Relaxed crystal structures

Na2ZnTiO4 (C2), no spin, relaxed in r2SCAN+U:
{"group": "C2", "cell": {"a": 10.744, "b": 3.02, "c": 5.321, "beta": 99.5}, "sites": [["Ti", "2a", 0, 0.04, 0], ["Zn", "2b", 0, 0.5169, 0.5], ["Na", "4c", 0.7546, 0.0139, 0.2607], ["O", "4c", 0.0994, 0.0139, 0.3457], ["O", "4c", 0.6034, 0.011, 0.8932]]}

Li2ZnTiO4 (C2/m), no spin, relaxed in r2SCAN+U:
{"group": "C2/m", "cell": {"a": 9.771, "b": 2.96, "c": 5.159, "beta": 100.73}, "sites": [["Ti", "2a", 0, 0, 0], ["Zn", "2d", 0, 0.5, 0.5], ["Li", "4i", 0.7472, 0, 0.2648], ["O", "4i", 0.1155, 0, 0.3545], ["O", "4i", 0.6141, 0, 0.895]]}

Na6Cu3Ti2SnO12 (C2/m), relaxed in r2SCAN+U:
{"group": "C2/m", "cell": {"a": 10.647, "b": 8.936, "c": 5.539, "beta": 97.81}, "sites": [["Sn", "2a", 0, 0, 0], ["Ti", "4g", 0, 0.337, 0], ["Cu", "2d", 0, 0.5, 0.5], ["Cu", "4h", 0, 0.169, 0.5], ["Na", "4i", 0.7546, 0, 0.2628], ["Na", "8j", 0.7555, 0.3323, 0.2632], ["O", "4i", 0.0948, 0, 0.3602], ["O", "8j", 0.0911, 0.3347, 0.3491], ["O", "4i", 0.6089, 0, 0.9174], ["O", "8j", 0.1124, 0.1742, 0.9102]]}

Na6Cu3Ti2SnO12 (C2/m), relaxed in r2SCANh:
{"group": "C2/m", "cell": {"a": 10.614, "b": 8.895, "c": 5.528, "beta": 97.67}, "sites": [["Sn", "2a", 0, 0, 0], ["Ti", "4g", 0, 0.3371, 0], ["Cu", "2d", 0, 0.5, 0.5], ["Cu", "4h", 0, 0.1696, 0.5], ["Na", "4i", 0.7542, 0, 0.2628], ["Na", "8j", 0.755, 0.3323, 0.2625], ["O", "4i", 0.0936, 0, 0.3597], ["O", "8j", 0.0903, 0.3348, 0.3486], ["O", "4i", 0.6088, 0, 0.9181], ["O", "8j", 0.1124, 0.1745, 0.9106]]}

Na10Cu5Ti4SnO20 (C2/m), relaxed in r2SCAN+U:
{"group": "C2/m", "cell": {"a": 10.618, "b": 14.816, "c": 5.532, "beta": 97.81}, "sites": [["Sn", "2a", 0, 0, 0], ["Ti", "4g", 0, 0.2037, 0], ["Ti", "4g", 0, 0.4011, 0], ["Cu", "2d", 0, 0.5, 0.5], ["Cu", "4h", 0, 0.1016, 0.5], ["Cu", "4h", 0, 0.3006, 0.5], ["Na", "4i", 0.7547, 0, 0.2633], ["Na", "8j", 0.7551, 0.2003, 0.2634], ["Na", "8j", 0.7562, 0.399, 0.2621], ["O", "4i", 0.0953, 0, 0.3604], ["O", "8j", 0.092, 0.2014, 0.3497], ["O", "8j", 0.0909, 0.4004, 0.3491], ["O", "4i", 0.6092, 0, 0.9166], ["O", "8j", 0.1128, 0.105, 0.91], ["O", "8j", 0.1089, 0.3012, 0.9168]]}

Na6Cu3MnTi2O12 (C2/m), relaxed in r2SCAN+U:
{"group": "C2/m", "cell": {"a": 10.55, "b": 8.76, "c": 5.497, "beta": 97.97}, "sites": [["Mn", "2a", 0, 0, 0], ["Ti", "4g", 0, 0.3317, 0], ["Cu", "2d", 0, 0.5, 0.5], ["Cu", "4h", 0, 0.1664, 0.5], ["Na", "4i", 0.7573, 0, 0.2603], ["Na", "8j", 0.7552, 0.334, 0.2617], ["O", "4i", 0.0877, 0, 0.3393], ["O", "8j", 0.0935, 0.3332, 0.3509], ["O", "4i", 0.6096, 0, 0.9148], ["O", "8j", 0.1081, 0.1634, 0.9159]]}

Na10Cu5Ti4GeO20 (C2/m), relaxed in r2SCAN+U:
{"group": "C2/m", "cell": {"a": 10.576, "b": 14.652, "c": 5.5, "beta": 97.95}, "sites": [["Ge", "2a", 0, 0, 0], ["Ti", "4g", 0, 0.1995, 0], ["Ti", "4g", 0, 0.3999, 0], ["Cu", "2d", 0, 0.5, 0.5], ["Cu", "4h", 0, 0.0997, 0.5], ["Cu", "4h", 0, 0.2999, 0.5], ["Na", "4i", 0.7573, 0, 0.262], ["Na", "8j", 0.7565, 0.1992, 0.2637], ["Na", "8j", 0.7548, 0.4002, 0.2602], ["O", "4i", 0.088, 0, 0.3381], ["O", "8j", 0.0929, 0.2001, 0.3504], ["O", "8j", 0.0926, 0.4, 0.3501], ["O", "4i", 0.6091, 0, 0.9157], ["O", "8j", 0.1077, 0.0971, 0.9146], ["O", "8j", 0.1097, 0.2991, 0.9162]]}

Na8Cu4Ti3SnO16 (P-1), relaxed in r2SCAN+U:
{"group": "P-1", "cell": {"a": 5.516, "b": 11.878, "c": 5.535, "alpha": 90.01, "beta": 97.52, "gamma": 105.62}, "sites": [["Sn", "1a", 0, 0, 0], ["Ti", "2i", -0.0006, 0.254, -0.0005], ["Ti", "1c", 0, 0.5, 0], ["Cu", "2i", -0.0003, 0.1271, 0.4997], ["Cu", "2i", 0.0003, 0.3757, 0.5], ["Na", "2i", 0.5109, 0.1913, 0.2631], ["Na", "2i", 0.5114, 0.4393, 0.2623], ["Na", "2i", 0.5106, 0.6875, 0.2634], ["Na", "2i", 0.5103, 0.9372, 0.263], ["O", "2i", 0.1891, 0.0238, 0.3599], ["O", "2i", 0.1837, 0.2749, 0.3495], ["O", "2i", 0.1829, 0.7709, 0.3493], ["O", "2i", 0.1827, 0.5228, 0.3495], ["O", "2i", 0.2245, 0.1598, 0.91], ["O", "2i", 0.2255, 0.8968, 0.9098], ["O", "2i", 0.2185, 0.4037, 0.9171], ["O", "2i", 0.2179, 0.6506, 0.9169]]}

CuZnTiO4 (Imma), relaxed in r2SCAN:
{"group": "Imma", "cell": {"a": 5.843, "b": 5.705, "c": 9.028}, "sites": [["Cu", "4a", 0, 0, 0], ["Ti", "4d", 0.25, 0.25, 0.75], ["Zn", "4e", 0, 0.25, 0.3988], ["O", "8h", 0, 0.9774, 0.2648], ["O", "8i", 0.2273, 0.25, 0.9708]]}

Na2ZrO3 (C2/m), no spin, relaxed in r2SCAN+U:
{"group": "C2/m", "cell": {"a": 5.627, "b": 9.72, "c": 5.773, "beta": 109.42}, "sites": [["Zr", "4g", 0, 0.1676, 0], ["Na", "2b", 0, 0.5, 0], ["Na", "2c", 0, 0, 0.5], ["Na", "4h", 0, 0.6582, 0.5], ["O", "4i", 0.2026, 0, 0.2139], ["O", "8j", 0.2567, 0.3151, 0.2113]]}

Na6Cu3ZrTi2O12 (C2/m), relaxed in r2SCAN:
{"group": "C2/m", "cell": {"a": 10.645, "b": 8.959, "c": 5.562, "beta": 97.33}, "sites": [["Zr", "2a", 0, 0, 0], ["Ti", "4g", 0, 0.3372, 0], ["Cu", "2d", 0, 0.5, 0.5], ["Cu", "4h", 0, 0.1695, 0.5], ["Na", "4i", 0.7522, 0, 0.2633], ["Na", "8j", 0.7566, 0.3324, 0.2644], ["O", "4i", 0.0963, 0, 0.3667], ["O", "8j", 0.0898, 0.3343, 0.3496], ["O", "4i", 0.6093, 0, 0.9188], ["O", "8j", 0.1129, 0.177, 0.9157]]}

Na14Cu7Ti5Sn2O28 (C2/m), relaxed in r2SCAN+U:
{"group": "C2/m", "cell": {"a": 10.631, "b": 20.815, "c": 5.537, "beta": 97.82}, "sites": [["Ti", "2a", 0, 0, 0], ["Ti", "4g", 0, 0.1404, 0], ["Sn", "4g", 0, 0.2854, 0], ["Ti", "4g", 0, 0.43, 0], ["Cu", "2d", 0, 0.5, 0.5], ["Cu", "4h", 0, 0.071, 0.5], ["Cu", "4h", 0, 0.213, 0.5], ["Cu", "4h", 0, 0.3581, 0.5], ["Na", "4i", 0.7558, 0, 0.2621], ["Na", "8j", 0.7556, 0.1416, 0.263], ["Na", "8j", 0.755, 0.2865, 0.2629], ["Na", "8j", 0.7551, 0.4291, 0.2634], ["O", "4i", 0.0912, 0, 0.3495], ["O", "8j", 0.0913, 0.1417, 0.3492], ["O", "8j", 0.0945, 0.2856, 0.3598], ["O", "8j", 0.0918, 0.4293, 0.3496], ["O", "4i", 0.6091, 0, 0.9175], ["O", "8j", 0.1089, 0.0705, 0.9171], ["O", "8j", 0.1126, 0.2105, 0.91], ["O", "8j", 0.1123, 0.3606, 0.9099]]}

Na14Cu7Ti5Sn2O28 (P2/m), relaxed in r2SCAN+U:
{"group": "P2/m", "cell": {"a": 5.622, "b": 20.785, "c": 5.764, "beta": 113.45}, "sites": [["Ti", "1a", 0, 0, 0], ["Ti", "2i", 0, 0.1405, 0], ["Sn", "2i", 0, 0.2852, 0], ["Ti", "2i", 0, 0.4299, 0], ["Cu", "1e", 0.5, 0.5, 0], ["Cu", "2j", 0.5, 0.071, 0], ["Cu", "2j", 0.5, 0.2129, 0], ["Cu", "2j", 0.5, 0.3578, 0], ["Na", "1f", 0, 0.5, 0.5], ["Na", "2k", 0, 0.071, 0.5], ["Na", "2k", 0, 0.2123, 0.5], ["Na", "2k", 0, 0.3584, 0.5], ["Na", "1g", 0.5, 0, 0.5], ["Na", "2l", 0.5, 0.1415, 0.5], ["Na", "2l", 0.5, 0.2853, 0.5], ["Na", "2l", 0.5, 0.4292, 0.5], ["O", "2m", 0.7472, 0, 0.1705], ["O", "4o", 0.7477, 0.1417, 0.1705], ["O", "4o", 0.7404, 0.2853, 0.1788], ["O", "4o", 0.7475, 0.4291, 0.1704], ["O", "2n", 0.1941, 0.5, 0.223], ["O", "4o", 0.1948, 0.0705, 0.2234], ["O", "4o", 0.2049, 0.2103, 0.2305], ["O", "4o", 0.205, 0.3602, 0.2306]]}

Na14Cu7Ti5Sn2O28 (P-1), relaxed in r2SCAN+U:
{"group": "P-1", "cell": {"a": 5.516, "b": 20.807, "c": 5.541, "alpha": 90.01, "beta": 97.49, "gamma": 105.64}, "sites": [["Ti", "1a", 0, 0, 0], ["Ti", "2i", -0.0005, 0.1408, 0.0001], ["Ti", "2i", -0.0001, 0.2813, 0.0005], ["Sn", "2i", 0.0006, 0.4261, 0.0002], ["Cu", "1g", 0, 0.5, 0.5], ["Cu", "2i", -0.0004, 0.0707, 0.5001], ["Cu", "2i", -0.0011, 0.2123, 0.5001], ["Cu", "2i", -0.0003, 0.3543, 0.5003], ["Na", "2i", 0.5108, 0.1068, 0.2622], ["Na", "2i", 0.5098, 0.2482, 0.2633], ["Na", "2i", 0.5089, 0.3906, 0.2636], ["Na", "2i", 0.5108, 0.5377, 0.2657], ["Na", "2i", 0.5109, 0.6825, 0.2626], ["Na", "2i", 0.5117, 0.824, 0.2621], ["Na", "2i", 0.5113, 0.9654, 0.2621], ["O", "2i", 0.1829, 0.0131, 0.3493], ["O", "2i", 0.1818, 0.1543, 0.3493], ["O", "2i", 0.1837, 0.8718, 0.3494], ["O", "2i", 0.1821, 0.2959, 0.3494], ["O", "2i", 0.1843, 0.7302, 0.3495], ["O", "2i", 0.1892, 0.4406, 0.3599], ["O", "2i", 0.1892, 0.5866, 0.3597], ["O", "2i", 0.2304, 0.5167, 0.905], ["O", "2i", 0.2183, 0.0861, 0.9168], ["O", "2i", 0.219, 0.9452, 0.9168], ["O", "2i", 0.2173, 0.2269, 0.9171], ["O", "2i", 0.2192, 0.8041, 0.9173], ["O", "2i", 0.2251, 0.3673, 0.9098], ["O", "2i", 0.2247, 0.6649, 0.91]]}
